Relaxed structures: amorphous Fe67Nb20B13

A learned potential made each cell by melting and quenching, and DFT then relaxed it at 0 K.

A cell of the glass, with its volume free (B13Fe65Nb19), relaxed in r2SCAN:
97
Lattice="10.5778 0 0 0 10.5778 0 0 0 10.5778" pbc="T T T"
Nb 6.741 8.687 0.044
Nb 10.479 1.313 0.159
Nb 6.791 3.318 0.292
Fe 0.409 4.198 0.323
Fe 8.581 5.309 0.315
Fe 3.458 6.096 0.356
Fe 6.092 6.105 0.636
B 10.286 6.411 0.626
Fe 2.562 2.002 0.693
Fe 1.938 9.759 0.807
Fe 4.446 3.966 0.934
Fe 9.7 9.306 0.895
Nb 7.876 0.673 1.222
B 2.42 4.029 1.174
Fe 5.193 1.446 1.466
B 2.441 7.616 1.456
Fe 4.404 8.306 1.466
Fe 8.531 7.244 1.567
Fe 9.119 3.208 1.652
Fe 1.573 5.7 1.882
B 7.735 9.114 1.954
B 1.398 1.16 2.158
Fe 0.388 7.719 2.341
Fe 0.792 3.227 2.446
Fe 9.878 5.371 2.413
B 5.544 3.333 2.661
Fe 6.472 7.599 2.689
B 2.553 8.817 2.722
Fe 3.428 0.153 2.806
Nb 7.225 4.965 2.768
Nb 4.357 5.699 2.851
Fe 6.059 10.057 2.908
Fe 9.777 1.206 2.976
Nb 3.3 2.781 3.001
Fe 0.759 9.974 2.987
Fe 7.405 2.347 3.186
Fe 8.936 9.297 3.491
Fe 2.437 7.066 3.827
Fe 4.442 8.373 3.849
Fe 5.411 1.549 4.024
Fe 1.23 1.52 4.232
Nb 8.633 6.867 4.327
Fe 0.63 5.84 4.433
Nb 9.607 3.916 4.583
Fe 7.815 0.356 4.825
Fe 2.143 3.932 4.824
Fe 5.956 6.399 4.831
Fe 0.134 8.168 4.833
Nb 5.308 3.899 4.992
Fe 6.749 8.65 5.01
B 9.433 1.721 5.108
Nb 2.299 9.538 5.088
Fe 10.322 10.527 5.284
Fe 3.316 1.696 5.421
Fe 7.493 2.54 5.638
Fe 3.434 5.751 5.635
Nb 4.946 10.295 5.568
Fe 7.589 4.945 5.943
B 5.342 1.945 6.246
Fe 0.66 2.584 6.207
Fe 1.805 7.358 6.341
Fe 8.64 9.03 6.32
B 7.288 6.957 6.376
Nb 4.601 7.782 6.596
Fe 9.563 6.649 6.875
Fe 1.672 0.655 6.975
Nb 1.135 5.033 6.982
Fe 0.23 9.037 7.137
Fe 6.943 0.298 7.201
Fe 5.449 5.535 7.157
Nb 3.523 3.372 7.349
Fe 9.243 3.965 7.287
Nb 9.426 1.225 7.531
Fe 4.317 0.96 7.843
Nb 6.577 2.9 7.969
Fe 7.235 8.161 7.981
B 0.833 7.295 8.209
Fe 5.401 9.528 8.339
Fe 2.966 6.326 8.386
Nb 2.71 9.151 8.357
Fe 0.694 2.981 8.62
Nb 7.476 5.694 8.701
Fe 10.349 5.548 9.085
Fe 2.193 1.095 9.228
Fe 8.494 10.05 9.185
Fe 4.939 4.77 9.307
Fe 9.367 7.746 9.341
Fe 0.366 9.766 9.313
Fe 4.958 7.346 9.378
B 8.041 1.543 9.506
Fe 9.035 3.342 9.551
Fe 6.202 0.701 9.744
Fe 4.397 2.343 9.748
Fe 2.456 4.263 9.668
Fe 1.183 7.439 10.284
B 3.163 8.113 10.378
Fe 4.137 10.321 10.492

A cell of the glass, with its volume free (B13Fe69Nb21), relaxed in r2SCAN:
103
Lattice="10.8365 0 0 0 10.8365 0 0 0 10.8365" pbc="T T T"
Fe 10.391 0.793 0.325
Nb 10.76 3.53 0.289
B 1.108 10.258 0.327
Fe 1.905 1.408 0.362
Fe 9.576 9.335 0.576
Fe 8.213 4.918 0.67
Nb 7.036 8.005 0.694
Fe 6.32 3.297 0.779
Fe 4.192 2.126 0.872
Fe 1.065 8.299 0.948
Fe 4.015 4.85 1.013
Fe 1.487 5.558 0.962
Fe 5 9.563 1.046
Nb 6.759 0.582 1.179
B 10.17 5.465 1.541
Nb 3.368 7.381 1.723
Fe 8.929 2.445 1.852
Fe 9.08 7.266 1.907
B 9.176 0.254 1.958
Fe 2.226 3.347 2.031
Nb 2.849 10.382 2.031
Fe 6.344 5.66 2.219
Fe 10.833 9.607 2.637
Nb 0.404 1.532 2.819
Fe 0.376 6.839 2.785
Fe 8.324 9.361 2.821
Fe 0.234 4.288 2.939
Fe 7.146 3.331 2.991
B 1.717 8.537 2.993
Fe 8.773 5.187 3.115
Fe 5.092 1.198 3.15
Nb 4.46 3.794 3.265
Nb 5.723 9.332 3.371
Nb 7.732 0.833 3.802
Fe 2.821 1.582 3.75
Fe 2.269 5.806 3.905
Fe 4.71 6.408 3.893
Fe 7.307 7.16 3.855
Fe 3.438 8.455 4.051
Fe 9.477 7.88 4.324
B 3.819 10.609 4.253
Fe 9.712 2.919 4.444
Fe 1.712 10.339 4.547
Fe 10.022 10.714 4.501
B 6.073 2.413 4.595
Fe 1.688 3.557 4.727
B 7.713 2.816 4.985
Nb 6.461 4.816 5.138
Nb 10.192 5.609 5.215
Nb 0.981 8.034 5.215
Fe 4.228 2.559 5.507
Fe 5.61 7.865 5.502
Fe 3.76 4.833 5.75
Nb 8.047 9.385 5.695
Nb 5.594 0.318 5.789
Nb 0.77 1.342 6.036
Fe 3.297 7.075 6.099
Fe 3.782 9.478 6.102
Fe 8.872 1.346 6.214
Fe 8.495 3.966 6.503
Fe 1.547 5.559 6.542
Fe 7.684 6.727 6.515
B 9.593 7.685 6.5
Fe 6.647 2.369 6.684
Fe 0.116 3.653 6.676
Fe 3.015 0.9 6.78
Fe 10.52 9.704 6.816
Fe 5.424 6.12 7.113
Fe 2.448 3.343 7.249
Fe 6.121 8.95 7.45
Fe 1.969 9.139 7.647
Fe 4.837 3.432 7.677
Fe 7.373 0.09 7.807
Fe 9.399 5.777 7.879
B 2.279 6.966 7.867
Fe 0.289 7.359 7.853
B 8.017 2.146 8.162
Fe 4.084 8.028 8.273
Fe 9.71 3.18 8.442
Fe 4.233 10.519 8.371
Nb 9.895 0.69 8.615
Nb 8.617 8.57 8.565
Nb 7.079 4.393 8.783
Fe 1.091 2.496 8.937
Fe 0.813 4.982 8.898
Nb 3.771 5.367 8.884
Fe 1.648 0.194 9.04
Fe 6.551 7.088 8.996
Fe 3.472 1.943 9.213
Nb 5.998 1.621 9.377
Fe 0.276 9.142 9.526
B 9.277 4.631 9.689
Fe 5.922 9.603 9.736
Fe 1.969 7.198 9.855
B 4.842 3.618 10.078
Fe 8.124 10.682 10.108
Fe 8.379 2.451 10.341
Fe 2.984 9.4 10.267
Fe 2.527 3.79 10.385
Nb 10.066 6.692 10.403
Fe 4.604 7.481 10.477
B 4.331 0.277 10.582
Fe 5.914 5.538 10.732

A cell of the glass, with its volume free (B13Fe65Nb19), relaxed in r2SCAN:
97
Lattice="10.5598 0 0 0 10.5598 0 0 0 10.5598" pbc="T T T"
Fe 6.798 1.409 0.08
Fe 3.949 2.602 0.111
Fe 2.243 4.333 0.358
Nb 0.248 6.175 0.608
Fe 0.752 10.402 0.558
Nb 9.431 8.557 0.67
Fe 7.762 6.421 0.933
Fe 2.799 6.574 1.278
B 0.025 1.75 1.364
Fe 5.497 7.574 1.412
Fe 2.278 1.568 1.489
Nb 4.877 5.083 1.45
Fe 4.869 0.821 1.571
B 9.025 4.829 1.611
Nb 3.313 9.346 1.632
Fe 8.97 0.398 1.685
Fe 6.697 9.666 1.706
Fe 8.685 2.78 1.763
Fe 6.119 2.948 1.759
Fe 1.169 8.172 2.094
B 7.099 1.164 2.248
Nb 0.634 3.948 2.311
Fe 3.833 2.955 2.642
Fe 7.155 4.989 2.695
Fe 9.3 6.677 2.723
Fe 1.05 0.147 2.974
Fe 9.87 9.129 3.147
Fe 3.854 7.287 3.32
Fe 7.161 7.636 3.251
Fe 2.859 5.029 3.496
Fe 3.413 0.64 3.591
Fe 5.182 9.293 3.696
Fe 5.596 1.44 3.812
Fe 7.591 2.524 3.809
B 5.655 3.669 3.776
Fe 9.185 4.524 3.842
Fe 1.773 2.61 4.004
Nb 9.998 1.756 4.118
Nb 0.846 6.566 4.076
Nb 7.705 10.234 4.097
Fe 2.392 9.05 4.309
B 7.136 4.348 4.692
B 0.434 4.141 4.812
Nb 5.135 5.721 4.995
Fe 7.913 6.145 5.107
B 2.887 6.716 5.116
Fe 9.2 7.978 5.145
Nb 3.799 2.791 5.335
Fe 1.844 0.683 5.418
Fe 10.423 9.965 5.372
Fe 6.574 8.199 5.586
B 7.686 1.427 5.742
Fe 6.216 2.981 5.77
Fe 8.804 3.332 5.898
Fe 2.268 4.733 5.862
Fe 4.111 8.232 5.877
Nb 5.383 0.292 6.144
Fe 1.35 8.204 6.282
B 2.878 9.835 6.327
Nb 10.227 5.665 6.593
Fe 8.134 9.875 6.585
Nb 0.907 2.764 6.689
Fe 9.511 1.165 7.045
B 9.993 8.509 7.016
Fe 4.892 4.508 7.252
B 4.965 2.384 7.376
Nb 7.355 4.896 7.427
Fe 8.163 7.502 7.394
Fe 3.083 1.071 7.461
Nb 2.797 6.503 7.496
Fe 5.401 6.832 7.588
Fe 7.235 2.255 7.838
Fe 5.831 9.066 7.793
Fe 3.525 9.209 8.141
Nb 0.935 10.188 8.052
Fe 3.157 3.32 8.245
Fe 9.468 3.547 8.276
Fe 7.284 0.051 8.649
Fe 0.331 7.325 8.583
Fe 1.035 4.861 8.736
Fe 9.217 9.249 8.837
Fe 5.016 1.031 8.899
Fe 5.647 3.41 9.303
Fe 8.997 5.902 9.265
Fe 3.854 5.209 9.491
Nb 1.345 2.158 9.629
Fe 6.167 5.749 9.611
Nb 7.032 8.023 9.695
Nb 9.266 1.339 9.821
B 2.144 6.388 9.802
Fe 4.166 7.582 9.889
Fe 3.03 0.16 10.005
Fe 1.772 8.442 10.14
Fe 7.768 3.946 10.298
Fe 5.296 9.731 10.286
Fe 10.151 3.75 10.519
B 7.878 10.088 10.555

A cell of the glass, with its volume free (B13Fe69Nb21), relaxed in r2SCAN:
103
Lattice="10.8028 0 0 0 10.8028 0 0 0 10.8028" pbc="T T T"
B 5.763 0.638 0.116
Fe 8.102 1.551 0.278
Fe 6.577 5.412 0.357
Fe 10.538 6.111 0.461
Nb 4.14 7.269 0.575
Fe 7.377 9.998 0.651
Fe 6.545 7.815 0.819
Fe 0.908 10.137 0.835
Fe 8.745 3.75 0.883
Fe 4.421 4.623 1.181
Fe 2.155 5.347 1.222
Fe 1.43 7.585 1.262
Nb 10.782 1.794 1.376
Fe 2.238 2.984 1.387
Fe 4.499 2.113 1.528
Fe 2.871 9.272 1.765
Nb 9.879 8.61 1.912
Fe 6.634 1.297 1.986
Nb 8.416 6.053 2.035
Fe 9.023 0.177 2.147
Fe 0.188 4.371 2.096
Nb 5.095 10.04 2.1
B 8.517 2.22 2.388
Fe 2.756 0.834 2.583
Fe 5.76 6.127 2.68
Nb 6.604 3.692 2.816
B 7.197 10.401 2.969
Fe 7.064 8.339 3.104
Fe 3.763 3.912 3.331
Fe 9.191 3.951 3.414
Fe 10.705 6.45 3.397
Nb 3.669 6.959 3.477
Fe 1.427 2.516 3.628
Nb 0.729 10.549 3.649
Fe 1.835 5.143 3.728
B 8.921 7.629 3.805
Fe 1.617 8.199 3.753
Fe 9.875 1.705 4.016
Fe 7.513 1.382 4.21
Fe 3.451 9.839 4.25
Nb 4.814 1.623 4.282
Fe 8.74 10.004 4.254
Fe 7.475 6.096 4.393
Fe 6.099 9.851 4.814
B 2.498 0.915 4.894
Fe 5.459 4.674 5.036
Fe 10.399 8.565 4.96
B 7.888 8.225 5.082
Fe 5.624 7.359 5.195
Fe 8.079 3.985 5.407
Fe 2.908 2.96 5.46
Nb 0.197 3.971 5.488
B 6.502 2.753 5.608
Fe 1.309 6.968 5.745
B 10.208 10.607 5.75
Fe 0.694 1.509 5.832
Fe 3.242 5.335 5.754
Nb 9.456 6.326 5.889
Fe 3.483 8.136 6.195
Fe 1.592 9.894 6.203
Fe 4.046 0.181 6.299
Nb 8.828 1.801 6.482
Fe 6.286 0.919 6.577
Fe 8.147 10.019 6.602
Fe 7.44 7.62 6.914
Fe 7.207 5.275 7.112
Nb 4.784 3.323 7.303
Fe 4.983 6.197 7.269
B 2.613 6.444 7.426
Nb 10.203 8.715 7.5
Nb 5.647 9.2 7.497
Fe 1.701 3.946 7.646
Fe 9.537 4.263 7.635
Nb 2.338 1.386 7.745
B 0.076 2.588 7.687
Fe 10.474 0.483 7.804
Fe 0.425 6.073 7.883
Fe 7.213 2.942 7.998
Fe 1.76 8.142 8.086
B 3.341 5.082 8.16
Fe 3.377 9.833 8.371
Fe 9.034 6.651 8.574
Fe 4.928 0.973 8.695
Fe 7.271 0.574 8.921
B 6.3 4.773 8.872
Fe 3.957 7.599 8.881
Fe 7.766 8.972 9.098
Fe 9.314 2.279 9.2
Fe 6.458 6.98 9.178
Fe 1.211 10.17 9.162
Fe 8.276 4.735 9.598
Fe 4.632 5.333 9.691
Fe 2.075 6.201 9.7
Fe 0.889 1.635 9.816
Nb 3.198 3.367 9.869
Nb 0.263 4.073 9.962
Fe 0.181 8.06 10.007
Fe 5.342 9.528 10.078
Nb 9.605 10.448 10.135
B 2.393 8.758 10.28
Nb 6.034 2.921 10.362
Nb 3.235 0.479 10.687
Fe 8.648 7.591 10.699
